Computed properties of FrBaF3 (R3c)

FrBaF3 was derived from FrPbF3 (R3c; itself a constructed crystal) by replacing Pb by Ba.

How was it computed?
Structure relaxed by HSE06 in a DFT program. Relaxed separately: r2SCAN and r2SCAN+SOC.

Computing times, on virtual CPUs of a shared AMD EPYC server
Method | k-points | One run
HSE06 | 5×5×5 | 60 s on 6 CPUs
r2SCAN | 5×5×5 | 80 s on 1 CPU
r2SCAN+SOC | 5×5×5 | 77 s on 2 CPUs
B3LYP+SOC | 3×3×3 | 4.5 min on 8 CPUs
One run is the wall time to compute the 10-atom cell from scratch, at fixed geometry with those k-points, plus any analysis of its bands, orbitals and charges, which differs between methods. Semilocal runs correct the energies, forces and stresses of B3LYP+SOC for a coarse k-mesh, and a single run's time leaves them out.

Where are the atoms?
The crystal is trigonal (R3c). Its primitive cell in extended XYZ format, in Å:
10
Lattice="3.583 2.0686 5.7978 -3.583 2.0686 5.7978 0 -4.1372 5.7978" pbc="T T T"
F -1.475 -1.444 5.959
F 1.988 -0.555 5.959
F -0.513 1.999 5.959
F -3.07 -0.069 8.857
F 1.475 2.693 8.857
F 1.595 -2.624 8.857
Ba 0 0 4.399
Ba 0 0 13.095
Fr 0 0 17.285
Fr 0 0 8.588

Fr has 6 F at 3.08 to 3.34 Å; Ba has 6 F at 2.57 to 2.59 Å.

What does the calculation predict?
Property | Method and value
Band gap (eV) | HSE06 gives 7.21, r2SCAN gives 6.10, r2SCAN+SOC gives 5.98
Formation energy (eV/atom) | HSE06 gives −3.431, r2SCAN gives −3.566, r2SCAN+SOC gives −3.567
Volume per atom (Å³) | HSE06 gives 25.78, r2SCAN gives 25.38, r2SCAN+SOC gives 25.33
Harmonic-mean electron mass (m_e) | r2SCAN gives 0.432, r2SCAN+SOC gives 0.432
Harmonic-mean hole mass (m_e) | r2SCAN+SOC gives 1.73

In HSE06 the gap is direct.

What is known of its stability?
At 0 K, HSE06 finds no imaginary vibration at the zone centre.